Crystal record: Cs3SeO4H (P-43m)

This crystal was built from Cs3SO4F (P-43m; itself a constructed crystal) by replacing F by H, then replacing S by Se.

We optimised the atoms and lattice with plane-wave HSE06 in our DFT code, keeping the symmetry. We then ran mBJ (VASP) on the result. For comparison we relaxed it with r2SCAN (our DFT code) and the machine-learned potential MACE-MPA-0.

Computing times, on virtual CPUs of a shared AMD EPYC server
Method | k-points | One run
HSE06 (our DFT code) | 4×4×4 | 47 s on 2 CPUs
r2SCAN (our DFT code) | 4×4×4 | 22 s on 1 CPU
mBJ (VASP) | 4×4×4 | not given
mBEEF (VASP) | 4×4×4 | not given
B1WC (VASP) | 3×3×3 | not given
HSE06+BSE (VASP) | 7×7×7 | not given
MACE-MPA-0 | n/a | under 1 s on 1 CPU
One run is the wall time to compute the 9-atom cell from scratch, at fixed geometry with those k-points, plus any analysis of its bands, orbitals and charges, which differs between methods. Semilocal runs correct the energies, forces and stresses of B1WC (VASP) for a coarse k-mesh, and a single run's time leaves them out. The time of a method with +BSE in its name includes its semilocal bands and screening, but not the run whose gap it borrows.

The crystal is cubic (P-43m). Its primitive cell in fractional coordinates:
a, b, c = 6.15, 6.15, 6.15 Å; α, β, γ = 90°, 90°, 90°
O 0.1544 0.1544 0.1544
O 0.1544 0.8456 0.8456
O 0.8456 0.8456 0.1544
O 0.8456 0.1544 0.8456
H 0.5 0.5 0.5
Se 0 0 0
Cs 0 0.5 0.5
Cs 0.5 0 0.5
Cs 0.5 0.5 0

Cs has 2 H at 3.08 and 4 O at 3.15 Å; Se has 4 O at 1.64 Å.

Property | Method and value
Band gap (eV) | HSE06 gives 3.17, r2SCAN gives 2.32, mBJ gives 5.12
Formation energy (eV/atom) | HSE06 gives −1.149, r2SCAN gives −1.245, MACE-MPA-0 gives −1.243
Volume per atom (Å³) | HSE06 gives 25.85, r2SCAN gives 25.36, MACE-MPA-0 gives 25.97
Bulk modulus (GPa) | MACE-MPA-0 gives 19
Harmonic-mean electron mass (m_e) | r2SCAN gives 0.610, mBJ gives 1.058
Harmonic-mean hole mass (m_e) | r2SCAN gives 0.66, mBJ gives 1.06
Shear modulus (GPa) | MACE-MPA-0 gives 9

In HSE06 the gap is indirect. Excitons were added by the Bethe-Salpeter equation (HSE06+BSE, in VASP), on r2SCAN bands moved rigidly to the gap of HSE06. In tests, such excitons' binding energies lay 10 to 90% above those of published calculations. The ions are held still. In a polar crystal their screening weakens the real binding, at times severalfold if it is well under 1 eV. The equation's k-mesh and limited bands can put its refractive index 5% off, or 10% near the absorption edge. HSE06's gap is often 1 to 3 eV too narrow in a wide-gap crystal, and about 1 eV in a thin film, which puts the excitons too low by as much, and an index up to 15% too high. In HSE06+BSE, the lowest direct exciton's binding energy is 0.74 eV, the lowest bright exciton's energy is 3.32 eV and the mean refractive index at 589 nm is 1.74. The binding energy counts from the smallest direct gap, and that exciton is dark or weak.

At 0 K, HSE06 finds no imaginary vibration at the zone centre, though r2SCAN finds a vibration that is very soft or unstable.